Relaxed structures from a DFT study of these cases:
- (2,4-dimethylpentadienyl)(ethylcyclopentadienyl)ruthenium adsorbed on amorphous Ta2O5 with 4.7 OH per nm²
- the reaction O-H* + Ru(EtCp)(dmpd) → O-Ru(EtCp)* + Hdmpd (Ru(EtCp)(dmpd) = (2,4-dimethylpentadienyl)(ethylcyclopentadienyl)ruthenium) on amorphous Ta2O5 with 4.7 OH per nm²
- the reaction O-H* + Ru(EtCp)(dmpd) → O-Ru(dmpd)* + EtCpH (Ru(EtCp)(dmpd) = (2,4-dimethylpentadienyl)(ethylcyclopentadienyl)ruthenium) on amorphous Ta2O5 with 4.7 OH per nm²
- the reaction Ru(EtCp)(dmpd) → Ru(EtCp)* + dmpd* (Ru(EtCp)(dmpd) = (2,4-dimethylpentadienyl)(ethylcyclopentadienyl)ruthenium) on amorphous Ta2O5 with 4.7 OH per nm²

They can include metastable forms and reference structures, such as a clean host or a free molecule. Learned potentials proposed many of the starting structures, and made any amorphous part.

A slab (C7H20O66RuTa24), relaxed in r2SCAN+rVV10 with the first 49 atoms held:
118
Lattice="11.1278 0 0 -0.443 11.4116 0 0 0 35" pbc="T T F"
H 3.724 9.519 6
H 2.882 7.387 6.176
O 2.842 9.295 6.318
O 2.924 6.495 6.567
H 0.595 9.244 6.573
H 1.854 0.684 7.546
O 0.745 9.534 7.479
H 6.773 5.905 7.679
O 9.882 7.999 7.74
O 7.698 6.181 7.752
O 4.599 10.292 7.785
O 2.536 0.328 8.125
O 4.84 5.154 8.054
Ta 2.679 9.712 8.248
Ta 3.183 6.081 8.387
O 7.596 0.341 8.471
O 9.711 10.951 8.577
H 5.228 4.592 8.747
O 1.61 5.16 8.701
O 10.525 2.332 8.774
O 10.202 5.142 8.752
Ta 9.133 6.652 8.841
O 3.209 7.957 8.753
Ta 5.841 0.005 9.033
O 1.934 2.64 8.963
Ta 10.502 9.309 9.037
O 4.866 1.625 9.154
Ta 9.224 1.087 9.33
Ta 0.372 3.85 9.551
O 7.918 2.576 9.663
O 1.227 9.526 9.707
Ta 3.028 1.444 9.814
O 8.508 8.423 9.819
O 3.427 10.754 9.916
O -0.254 7.551 10.128
O 3.652 5.792 10.381
O 8.093 5.994 10.474
O 5.946 4.169 10.618
O 5.814 10.594 10.649
Ta 7.89 4.029 10.814
O 9.86 3.814 10.904
O 9.649 0.663 11.041
O 5.704 8.032 10.97
O 10.435 9.963 11.014
O 1.763 1.004 11.234
O 3.557 2.826 11.165
O 1.224 3.877 11.188
Ta 7.494 7.897 11.373
O 2.809 8.551 11.393
Ta 0.809 8.429 11.548
Ta 4.331 4.614 11.551
Ta 4.38 9.514 11.606
Ta -0.202 11.407 12.219
O 1.21 6.754 12.389
O 7.686 9.426 12.426
O 3.786 11.214 12.507
O -0.031 2.037 12.568
O 8.02 3.514 12.584
Ta 1.963 2.711 12.717
O 0.98 9.979 12.738
O 10.211 8.115 12.762
O 2.925 4.594 12.942
O 5.378 5.514 12.889
Ta 10.057 3.612 12.964
O 9.942 5.454 13.019
O 7.693 6.834 13.007
O 4.839 9.006 13.337
O 3.588 2.303 13.691
O 9.678 11.18 13.681
O 1.661 0.878 13.767
O 0.801 3.929 13.839
Ta 1.757 5.84 14
O 7.11 0.069 14.111
Ta 3.534 0.397 14.089
Ta 9.649 7.033 14.12
Ta 8.1 10.303 14.084
O 3.07 7.166 14.184
Ta 6.49 5.957 14.33
O 9.412 3.193 14.74
O 0.171 6.635 14.908
O 8.507 8.51 14.904
O 2.885 10.067 14.987
Ta 3.993 8.538 15.126
O 6.314 4.266 15.242
O 8.328 5.713 15.189
O 5.638 7.226 15.282
O 4.888 0.766 15.449
H 0.461 0.302 15.819
O 2.375 5.285 15.804
Ta 8.034 3.761 15.873
H 0.912 9.068 15.992
Ta 6.613 0.315 16.076
O 5.399 9.694 16.101
O 7.871 10.597 16.073
O 7.452 2.015 16.305
H 1.95 4.561 16.271
H 6.095 9.115 16.437
H 2.978 6.883 16.737
O 3.299 7.806 16.742
Ru 9.297 9.214 16.682
C 0.256 9.127 16.847
C 0.494 0.318 16.911
H 2.108 1.771 16.895
H 2.65 0.097 17.094
H 10.838 1.006 17.241
C 1.87 0.813 17.365
H -0.071 6.987 17.388
C -0.248 10.359 17.419
O 8.623 4.291 17.594
C -0.278 8.028 17.581
H 8.768 5.212 17.826
O 6.301 0.168 17.957
H 1.913 0.95 18.447
H 5.363 10.902 18.421
C 10.036 9.999 18.519
C 9.991 8.573 18.59
H 9.465 10.686 19.126
H 9.39 8.003 19.285

A slab (C7H22O66RuTa24), relaxed in r2SCAN+rVV10 with the first 49 atoms held:
120
Lattice="11.1278 0 0 -0.443 11.4116 0 0 0 35" pbc="T T F"
H 3.724 9.519 6
H 2.882 7.387 6.176
O 2.842 9.295 6.318
O 2.924 6.495 6.567
H 0.595 9.244 6.573
H 1.854 0.684 7.546
O 0.745 9.534 7.479
H 6.773 5.905 7.679
O 9.882 7.999 7.74
O 7.698 6.181 7.752
O 4.599 10.292 7.785
O 2.536 0.328 8.125
O 4.84 5.154 8.054
Ta 2.679 9.712 8.248
Ta 3.183 6.081 8.387
O 7.596 0.341 8.471
O 9.711 10.951 8.577
H 5.228 4.592 8.747
O 1.61 5.16 8.701
O 10.525 2.332 8.774
O 10.202 5.142 8.752
Ta 9.133 6.652 8.841
O 3.209 7.957 8.753
Ta 5.841 0.005 9.033
O 1.934 2.64 8.963
Ta 10.502 9.309 9.037
O 4.866 1.625 9.154
Ta 9.224 1.087 9.33
Ta 0.372 3.85 9.551
O 7.918 2.576 9.663
O 1.227 9.526 9.707
Ta 3.028 1.444 9.814
O 8.508 8.423 9.819
O 3.427 10.754 9.916
O -0.254 7.551 10.128
O 3.652 5.792 10.381
O 8.093 5.994 10.474
O 5.946 4.169 10.618
O 5.814 10.594 10.649
Ta 7.89 4.029 10.814
O 9.86 3.814 10.904
O 9.649 0.663 11.041
O 5.704 8.032 10.97
O 10.435 9.963 11.014
O 1.763 1.004 11.234
O 3.557 2.826 11.165
O 1.224 3.877 11.188
Ta 7.494 7.897 11.373
O 2.809 8.551 11.393
Ta 0.816 8.422 11.548
Ta 4.33 4.615 11.555
Ta 4.375 9.521 11.6
Ta -0.216 11.406 12.217
O 1.231 6.735 12.39
O -0.05 2.031 12.54
O 7.724 9.404 12.462
O 3.748 11.203 12.504
O 8 3.53 12.591
Ta 1.943 2.712 12.707
O 1.006 9.993 12.711
O 10.255 8.105 12.76
O 5.389 5.513 12.886
Ta 10.042 3.592 12.977
O 2.927 4.596 12.961
O 9.968 5.44 13.007
O 7.729 6.833 13.003
O 4.839 9.022 13.334
O 3.541 2.272 13.696
O 9.686 11.114 13.688
O 1.591 0.871 13.766
O 0.786 3.919 13.819
Ta 1.725 5.825 14.017
Ta 3.43 0.347 14.071
Ta 9.665 7.014 14.103
O 2.999 7.224 14.193
Ta 8.185 10.158 14.165
O 6.657 11.255 14.229
Ta 6.501 5.965 14.331
O 9.414 3.141 14.727
O 0.166 6.619 14.967
O 8.672 8.497 14.98
O 2.849 10.053 15.012
Ta 3.987 8.537 15.098
O 8.352 5.709 15.184
O 5.677 7.288 15.222
O 6.264 4.365 15.339
O 4.763 0.776 15.455
H 3.044 4.443 15.826
O 2.442 5.19 15.753
Ta 8.024 3.73 15.861
Ta 6.472 0.333 16.045
O 5.356 9.717 16.145
O 7.296 2.01 16.184
O 7.983 10.802 16.158
H 5.949 9.131 16.628
H 3.183 6.818 16.724
O 3.486 7.743 16.771
H 8.408 10.441 16.938
H 7.543 8.522 17.297
O 8.655 4.148 17.508
H 0.786 8.212 17.498
H 1.285 6.533 17.708
O 6.312 0.173 17.962
Ru 9.212 5.95 18.095
C 0.914 7.417 18.232
H 9.813 8.814 18.184
C 7.241 8.369 18.339
H 6.277 7.857 18.358
H 5.335 10.905 18.378
C 9.655 7.939 18.811
H 7.121 9.347 18.816
H 1.69 7.722 18.938
C 10.777 7.08 18.956
C 8.296 7.561 19.039
H 0.292 5.082 19.355
C 10.621 5.789 19.578
H 6.947 5.983 19.555
C 7.973 6.321 19.691
H 10.225 5.677 20.581
H 8.388 6.051 20.656

A slab (C7H22O66RuTa24), relaxed in r2SCAN+rVV10 with the first 49 atoms held:
120
Lattice="11.1278 0 0 -0.443 11.4116 0 0 0 35" pbc="T T F"
H 3.724 9.519 6
H 2.882 7.387 6.176
O 2.842 9.295 6.318
O 2.924 6.495 6.567
H 0.595 9.244 6.573
H 1.854 0.684 7.546
O 0.745 9.534 7.479
H 6.773 5.905 7.679
O 9.882 7.999 7.74
O 7.698 6.181 7.752
O 4.599 10.292 7.785
O 2.536 0.328 8.125
O 4.84 5.154 8.054
Ta 2.679 9.712 8.248
Ta 3.183 6.081 8.387
O 7.596 0.341 8.471
O 9.711 10.951 8.577
H 5.228 4.592 8.747
O 1.61 5.16 8.701
O 10.525 2.332 8.774
O 10.202 5.142 8.752
Ta 9.133 6.652 8.841
O 3.209 7.957 8.753
Ta 5.841 0.005 9.033
O 1.934 2.64 8.963
Ta 10.502 9.309 9.037
O 4.866 1.625 9.154
Ta 9.224 1.087 9.33
Ta 0.372 3.85 9.551
O 7.918 2.576 9.663
O 1.227 9.526 9.707
Ta 3.028 1.444 9.814
O 8.508 8.423 9.819
O 3.427 10.754 9.916
O -0.254 7.551 10.128
O 3.652 5.792 10.381
O 8.093 5.994 10.474
O 5.946 4.169 10.618
O 5.814 10.594 10.649
Ta 7.89 4.029 10.814
O 9.86 3.814 10.904
O 9.649 0.663 11.041
O 5.704 8.032 10.97
O 10.435 9.963 11.014
O 1.763 1.004 11.234
O 3.557 2.826 11.165
O 1.224 3.877 11.188
Ta 7.494 7.897 11.373
O 2.809 8.551 11.393
Ta 0.816 8.416 11.548
Ta 4.329 4.614 11.554
Ta 4.372 9.527 11.609
Ta -0.209 11.4 12.215
O 1.233 6.731 12.386
O 7.724 9.411 12.448
O -0.052 2.026 12.545
O 3.764 11.214 12.512
O 7.994 3.509 12.585
Ta 1.938 2.718 12.707
O 1.003 9.986 12.714
O 10.251 8.099 12.751
O 2.917 4.613 12.949
O 5.383 5.513 12.893
Ta 10.033 3.579 12.98
O 9.934 5.43 12.991
O 7.713 6.832 13.009
O 4.828 9.025 13.355
O 3.542 2.307 13.696
O 9.688 11.107 13.679
O 1.61 0.878 13.763
O 0.772 3.925 13.813
Ta 1.729 5.827 14.024
Ta 3.456 0.382 14.081
Ta 9.652 6.999 14.081
Ta 8.191 10.146 14.162
O 6.599 11.178 14.249
Ta 6.486 5.971 14.341
O 2.924 7.29 14.252
O 9.399 3.132 14.73
O 8.649 8.491 14.948
O 0.141 6.574 14.953
O 2.855 10.092 15.007
Ta 3.982 8.563 15.123
O 8.349 5.726 15.214
O 5.62 7.27 15.226
O 6.259 4.362 15.332
O 4.777 0.825 15.47
O 2.48 5.17 15.718
H 3.042 4.396 15.817
Ta 8.006 3.713 15.871
Ta 6.478 0.304 16.043
O 8.055 10.888 16.106
O 7.27 2.01 16.253
O 5.319 9.754 16.255
H 10.46 9.393 16.518
H 0.69 8.261 16.63
H 3.151 6.913 16.841
O 3.437 7.84 16.822
H 8.566 10.679 16.89
C -0.046 8.818 17.206
H 5.344 9.49 17.183
O 8.634 4.2 17.496
Ru 9.077 6.157 17.72
H 6.33 7.787 17.685
H 8.485 8.996 17.736
H 0.516 9.522 17.829
O 6.445 0.044 17.98
H 0.607 6.353 18.043
C 10.287 7.915 18.103
C 8.922 8.211 18.346
H 6.789 0.744 18.54
C 10.858 6.685 18.603
C 6.515 7.598 18.745
H 5.915 6.739 19.043
C 7.976 7.35 18.994
H 6.17 8.464 19.319
C 8.46 6.194 19.691
H -0.191 6.471 19.664
H 7.713 5.438 19.922
H 9.246 6.269 20.435

A slab (C14H32O66RuTa24), relaxed in r2SCAN+rVV10 with the first 49 atoms held:
137
Lattice="11.1278 0 0 -0.443 11.4116 0 0 0 35" pbc="T T F"
H 3.724 9.519 6
H 2.882 7.387 6.176
O 2.842 9.295 6.318
O 2.924 6.495 6.567
H 0.595 9.244 6.573
H 1.854 0.684 7.546
O 0.745 9.534 7.479
H 6.773 5.905 7.679
O 9.882 7.999 7.74
O 7.698 6.181 7.752
O 4.599 10.292 7.785
O 2.536 0.328 8.125
O 4.84 5.154 8.054
Ta 2.679 9.712 8.248
Ta 3.183 6.081 8.387
O 7.596 0.341 8.471
O 9.711 10.951 8.577
H 5.228 4.592 8.747
O 1.61 5.16 8.701
O 10.525 2.332 8.774
O 10.202 5.142 8.752
Ta 9.133 6.652 8.841
O 3.209 7.957 8.753
Ta 5.841 0.005 9.033
O 1.934 2.64 8.963
Ta 10.502 9.309 9.037
O 4.866 1.625 9.154
Ta 9.224 1.087 9.33
Ta 0.372 3.85 9.551
O 7.918 2.576 9.663
O 1.227 9.526 9.707
Ta 3.028 1.444 9.814
O 8.508 8.423 9.819
O 3.427 10.754 9.916
O -0.254 7.551 10.128
O 3.652 5.792 10.381
O 8.093 5.994 10.474
O 5.946 4.169 10.618
O 5.814 10.594 10.649
Ta 7.89 4.029 10.814
O 9.86 3.814 10.904
O 9.649 0.663 11.041
O 5.704 8.032 10.97
O 10.435 9.963 11.014
O 1.763 1.004 11.234
O 3.557 2.826 11.165
O 1.224 3.877 11.188
Ta 7.494 7.897 11.373
O 2.809 8.551 11.393
Ta 0.829 8.425 11.546
Ta 4.335 4.618 11.552
Ta 4.331 9.608 11.677
Ta -0.199 11.404 12.197
O 1.224 6.747 12.404
O -0.067 2.036 12.518
O 7.746 9.399 12.485
O 8.009 3.528 12.588
Ta 1.953 2.696 12.703
O 0.988 9.981 12.724
O 3.654 11.103 12.656
O 10.232 8.123 12.75
O 2.932 4.573 12.941
O 5.383 5.508 12.912
Ta 10.05 3.591 12.953
O 9.996 5.436 12.968
O 7.735 6.814 13.006
O 4.93 8.969 13.362
O 1.546 0.887 13.718
O 3.531 2.261 13.734
O 9.763 11.089 13.73
O 0.795 3.904 13.831
Ta 1.768 5.806 14.008
Ta 9.714 6.991 14.083
O 3.09 7.148 14.157
Ta 8.305 10.075 14.161
O 6.853 11.3 14.235
Ta 3.315 0.417 14.318
Ta 6.539 5.952 14.316
O 9.385 3.163 14.721
O 0.196 6.631 14.946
O 8.751 8.436 15.025
O 2.995 9.966 15.024
Ta 4.077 8.451 15.082
O 8.382 5.661 15.163
O 5.024 0.791 15.327
O 6.33 4.281 15.279
O 5.824 7.31 15.267
H -0.026 1.42 15.556
O 2.438 5.218 15.751
Ta 8.055 3.772 15.879
Ta 6.646 0.333 15.985
H 2.25 4.391 16.223
O 8.011 10.614 16.208
O 7.449 2.009 16.325
O 5.3 9.762 16.411
C 2.464 0.695 16.455
H 1.469 11.163 16.476
C 0.134 1.543 16.627
H 3.203 6.637 16.597
H 4.49 2.528 16.726
O 3.52 7.562 16.698
H 5.955 9.159 16.789
C 1.587 1.752 16.94
H 8.345 10.055 16.913
H 10.647 2.367 16.989
H 1.494 8.991 17.028
H 3.373 0.601 17.079
H 10.909 0.618 17.099
O 8.623 4.256 17.623
C 1.921 2.822 17.723
C 4.403 2.961 17.711
H 9.041 5.09 17.851
H -0.22 7.425 17.862
O 6.355 0.196 18.005
H 1.083 3.42 18.083
C 1.175 9.06 18.069
H 0.383 9.815 18.11
H 5.316 3.303 18.191
C 3.21 3.202 18.283
H 1.386 6.926 18.371
Ru 4.164 10.467 18.369
C 0.627 7.7 18.496
H 6.536 0.954 18.567
C 2.311 9.533 18.931
H 3.672 7.771 19.057
H 2.243 0.273 19.307
H 2.552 4.889 19.436
C 3.437 8.773 19.38
H 0.302 7.704 19.539
C 2.449 10.843 19.515
C 3.127 3.968 19.577
H 4.116 4.237 19.948
C 4.245 9.589 20.249
H 2.605 3.393 20.348
C 3.617 10.881 20.339
H 5.148 9.279 20.756
H 4.413 0.322 20.901

A slab (H12O66Ta24), relaxed in r2SCAN+rVV10 with the first 49 atoms held:
102
Lattice="11.1278 0 0 -0.443 11.4116 0 0 0 35" pbc="T T F"
H 3.724 9.519 6
H 2.882 7.387 6.176
O 2.842 9.295 6.318
O 2.924 6.495 6.567
H 0.595 9.244 6.573
H 1.854 0.684 7.546
O 0.745 9.534 7.479
H 6.773 5.905 7.679
O 9.882 7.999 7.74
O 7.698 6.181 7.752
O 4.599 10.291 7.785
O 2.536 0.328 8.125
O 4.84 5.154 8.054
Ta 2.679 9.712 8.248
Ta 3.183 6.081 8.387
O 7.596 0.341 8.471
O 9.711 10.951 8.577
H 5.228 4.593 8.747
O 1.61 5.16 8.701
O 10.525 2.332 8.774
O 10.202 5.142 8.752
Ta 9.133 6.652 8.841
O 3.209 7.957 8.753
Ta 5.841 0.005 9.033
O 1.934 2.64 8.963
Ta 10.502 9.309 9.037
O 4.866 1.625 9.154
Ta 9.224 1.087 9.33
Ta 0.371 3.85 9.551
O 7.918 2.576 9.663
O 1.227 9.525 9.707
Ta 3.028 1.444 9.814
O 8.508 8.423 9.819
O 3.427 10.754 9.916
O -0.254 7.551 10.129
O 3.652 5.793 10.381
O 8.093 5.995 10.474
O 5.946 4.169 10.618
O 5.814 10.594 10.649
Ta 7.89 4.029 10.814
O 9.86 3.814 10.904
O 9.649 0.663 11.041
O 5.704 8.032 10.97
O 10.435 9.963 11.014
O 1.763 1.004 11.234
O 3.557 2.826 11.165
O 1.224 3.877 11.188
Ta 7.494 7.897 11.373
O 2.809 8.551 11.393
Ta 0.81 8.422 11.547
Ta 4.325 4.611 11.551
Ta 4.375 9.521 11.609
Ta -0.206 11.403 12.215
O 1.226 6.755 12.402
O 7.701 9.404 12.473
O 3.764 11.21 12.504
O -0.045 2.03 12.557
O 8.005 3.505 12.585
Ta 1.949 2.721 12.715
O 10.21 8.09 12.72
O 0.994 9.983 12.72
O 2.914 4.604 12.943
O 5.37 5.516 12.884
Ta 10.034 3.585 12.978
O 9.956 5.424 12.994
O 7.698 6.823 13
O 4.844 9.028 13.351
O 3.56 2.291 13.678
O 9.701 11.103 13.692
O 1.618 0.874 13.768
O 0.787 3.922 13.846
Ta 1.743 5.836 14.024
Ta 3.464 0.372 14.076
Ta 9.653 7.009 14.086
O 3.028 7.197 14.241
Ta 8.205 10.147 14.169
O 6.695 11.302 14.242
Ta 6.484 5.955 14.323
O 9.382 3.146 14.748
O 0.15 6.641 14.92
O 8.672 8.483 14.968
O 2.887 10.068 14.981
Ta 4.011 8.541 15.13
O 8.33 5.669 15.154
O 5.659 7.262 15.238
O 6.273 4.292 15.271
O 4.808 0.813 15.455
O 2.405 5.25 15.787
Ta 8.008 3.767 15.865
Ta 6.509 0.326 16.038
H 2.06 4.471 16.232
O 5.349 9.758 16.212
O 8.016 10.752 16.161
O 7.345 2.033 16.272
H 3.086 6.919 16.831
O 3.421 7.832 16.799
H 8.291 10.178 16.88
H 5.514 9.411 17.097
O 8.553 4.26 17.606
O 6.434 0.071 17.971
H 8.669 3.706 18.379
H 6.88 0.672 18.569

A slab (C7H20O66RuTa24), relaxed in r2SCAN+rVV10 with the first 49 atoms held:
118
Lattice="11.1278 0 0 -0.443 11.4116 0 0 0 35" pbc="T T F"
H 3.724 9.519 6
H 2.882 7.387 6.176
O 2.842 9.295 6.318
O 2.924 6.495 6.567
H 0.595 9.244 6.573
H 1.854 0.684 7.546
O 0.745 9.534 7.479
H 6.773 5.905 7.679
O 9.882 7.999 7.74
O 7.698 6.181 7.752
O 4.599 10.291 7.785
O 2.536 0.328 8.125
O 4.84 5.154 8.054
Ta 2.679 9.712 8.248
Ta 3.183 6.081 8.387
O 7.596 0.341 8.471
O 9.711 10.951 8.577
H 5.228 4.593 8.747
O 1.61 5.16 8.701
O 10.525 2.332 8.774
O 10.202 5.142 8.752
Ta 9.133 6.652 8.841
O 3.209 7.957 8.753
Ta 5.841 0.005 9.033
O 1.934 2.64 8.963
Ta 10.502 9.309 9.037
O 4.866 1.625 9.154
Ta 9.224 1.087 9.33
Ta 0.371 3.85 9.551
O 7.918 2.576 9.663
O 1.227 9.525 9.707
Ta 3.028 1.444 9.814
O 8.508 8.423 9.819
O 3.427 10.754 9.916
O -0.254 7.551 10.129
O 3.652 5.793 10.381
O 8.093 5.995 10.474
O 5.946 4.169 10.618
O 5.814 10.594 10.649
Ta 7.89 4.029 10.814
O 9.86 3.814 10.904
O 9.649 0.663 11.041
O 5.704 8.032 10.97
O 10.435 9.963 11.014
O 1.763 1.004 11.234
O 3.557 2.826 11.165
O 1.224 3.877 11.188
Ta 7.494 7.897 11.373
O 2.809 8.551 11.393
Ta 4.332 4.618 11.558
Ta 0.796 8.421 11.557
Ta 4.369 9.52 11.583
Ta -0.222 11.406 12.224
O 1.238 6.761 12.415
O -0.039 2.032 12.532
O 7.697 9.394 12.481
O 3.766 11.169 12.517
O 8.003 3.521 12.586
Ta 1.949 2.718 12.707
O 10.218 8.085 12.728
O 0.998 9.994 12.713
O 5.378 5.525 12.89
Ta 10.048 3.588 12.97
O 2.922 4.592 12.955
O 9.976 5.426 12.967
O 7.696 6.81 12.992
O 4.862 8.994 13.345
O 3.571 2.255 13.651
O 9.692 11.105 13.703
O 1.593 0.884 13.78
O 0.793 3.915 13.848
Ta 1.749 5.836 14.032
Ta 3.434 0.361 14.07
Ta 9.645 6.985 14.085
Ta 8.189 10.145 14.181
Ta 6.516 5.921 14.339
O 3.04 7.177 14.265
O 6.705 11.302 14.25
O 9.401 3.089 14.706
O 0.144 6.621 14.93
O 8.663 8.45 14.955
O 2.806 10.018 14.959
O 8.332 5.622 15.138
Ta 4.026 8.602 15.064
O 6.26 4.234 15.216
O 5.703 7.23 15.31
O 4.734 0.734 15.473
Ta 7.956 3.578 15.804
O 2.401 5.26 15.817
Ta 6.399 0.104 16.083
O 7.337 1.888 16.169
O 5.287 9.685 16.201
O 7.923 10.579 16.208
H 2.017 4.505 16.27
H 3.176 6.82 16.732
O 3.539 7.725 16.806
H 8.053 9.827 16.797
Ru 5.613 7.889 17.465
O 8.519 4.038 17.557
H 8.869 4.908 17.77
H 8.39 7.268 17.782
O 6.371 0.258 18.006
H 6.54 5.314 18.302
C 7.467 7.379 18.336
H 6.874 0.937 18.461
C 6.484 6.35 18.598
C 6.976 8.591 18.908
H 7.448 9.563 18.866
H 3.057 9.092 19.093
C 5.413 6.951 19.324
C 5.691 8.351 19.519
H 4.501 6.448 19.611
H 5.106 10.341 19.867
C 3.362 9.105 20.14
C 4.862 9.351 20.257
H 3.074 8.151 20.586
H 2.805 9.889 20.655
H 5.16 9.341 21.314

A slab (C7H20O66RuTa24), relaxed in r2SCAN+rVV10 with the first 49 atoms held:
118
Lattice="11.1278 0 0 -0.443 11.4116 0 0 0 35" pbc="T T F"
H 3.724 9.519 6
H 2.882 7.387 6.176
O 2.842 9.295 6.318
O 2.924 6.495 6.567
H 0.595 9.244 6.573
H 1.854 0.684 7.546
O 0.745 9.534 7.479
H 6.773 5.905 7.679
O 9.882 7.999 7.74
O 7.698 6.181 7.752
O 4.599 10.292 7.785
O 2.536 0.328 8.125
O 4.84 5.154 8.054
Ta 2.679 9.712 8.248
Ta 3.183 6.081 8.387
O 7.596 0.341 8.471
O 9.711 10.951 8.577
H 5.228 4.592 8.747
O 1.61 5.16 8.701
O 10.525 2.332 8.774
O 10.202 5.142 8.752
Ta 9.133 6.652 8.841
O 3.209 7.957 8.753
Ta 5.841 0.005 9.033
O 1.934 2.64 8.963
Ta 10.502 9.309 9.037
O 4.866 1.625 9.154
Ta 9.224 1.087 9.33
Ta 0.372 3.85 9.551
O 7.918 2.576 9.663
O 1.227 9.526 9.707
Ta 3.028 1.444 9.814
O 8.508 8.423 9.819
O 3.427 10.754 9.916
O -0.254 7.551 10.129
O 3.652 5.792 10.381
O 8.093 5.994 10.474
O 5.946 4.169 10.618
O 5.814 10.594 10.649
Ta 7.89 4.029 10.814
O 9.86 3.814 10.904
O 9.649 0.663 11.041
O 5.704 8.032 10.97
O 10.435 9.963 11.014
O 1.763 1.004 11.234
O 3.557 2.826 11.165
O 1.224 3.877 11.188
Ta 7.494 7.897 11.373
O 2.809 8.551 11.393
Ta 4.331 4.617 11.558
Ta 0.796 8.421 11.557
Ta 4.369 9.521 11.581
Ta -0.221 11.407 12.223
O 1.241 6.762 12.419
O -0.04 2.034 12.534
O 7.696 9.394 12.478
O 3.767 11.169 12.518
O 8.002 3.521 12.588
Ta 1.947 2.72 12.708
O 10.219 8.084 12.727
O 0.997 9.993 12.713
O 5.379 5.522 12.892
Ta 10.044 3.587 12.975
O 2.92 4.594 12.955
O 9.977 5.425 12.97
O 7.699 6.808 12.991
O 4.864 8.993 13.342
O 3.572 2.258 13.651
O 9.692 11.108 13.701
O 1.595 0.884 13.779
O 0.793 3.914 13.85
Ta 1.748 5.835 14.036
Ta 3.437 0.364 14.071
Ta 9.646 6.988 14.086
Ta 8.187 10.151 14.177
O 6.706 11.309 14.246
Ta 6.521 5.918 14.337
O 3.04 7.175 14.274
O 9.397 3.093 14.713
O 0.144 6.623 14.932
O 8.662 8.453 14.951
O 2.804 10.019 14.958
O 8.334 5.621 15.141
Ta 4.026 8.607 15.058
O 6.261 4.234 15.223
O 5.716 7.235 15.304
O 4.734 0.735 15.475
Ta 7.955 3.582 15.817
O 2.404 5.254 15.818
Ta 6.403 0.109 16.085
O 7.336 1.888 16.18
O 5.293 9.687 16.182
O 7.924 10.581 16.202
H 2.028 4.489 16.261
H 3.227 6.814 16.731
O 3.586 7.72 16.811
H 8.025 9.815 16.778
Ru 5.682 7.9 17.432
O 8.501 4.036 17.574
H 8.377 7.029 17.655
H 8.81 4.909 17.828
O 6.367 0.217 18.008
C 7.506 7.252 18.257
H 6.38 5.294 18.392
H 6.873 0.87 18.497
C 6.441 6.347 18.622
H 7.772 9.44 18.7
C 7.18 8.54 18.779
H 3.826 5.759 19.208
H 2.869 8.108 19.213
C 5.459 7.092 19.358
C 5.911 8.454 19.449
C 4.183 6.531 19.898
H 5.393 9.276 19.916
C 3.094 7.571 20.135
H 2.18 7.091 20.487
H 4.413 6.013 20.837
H 3.398 8.296 20.891
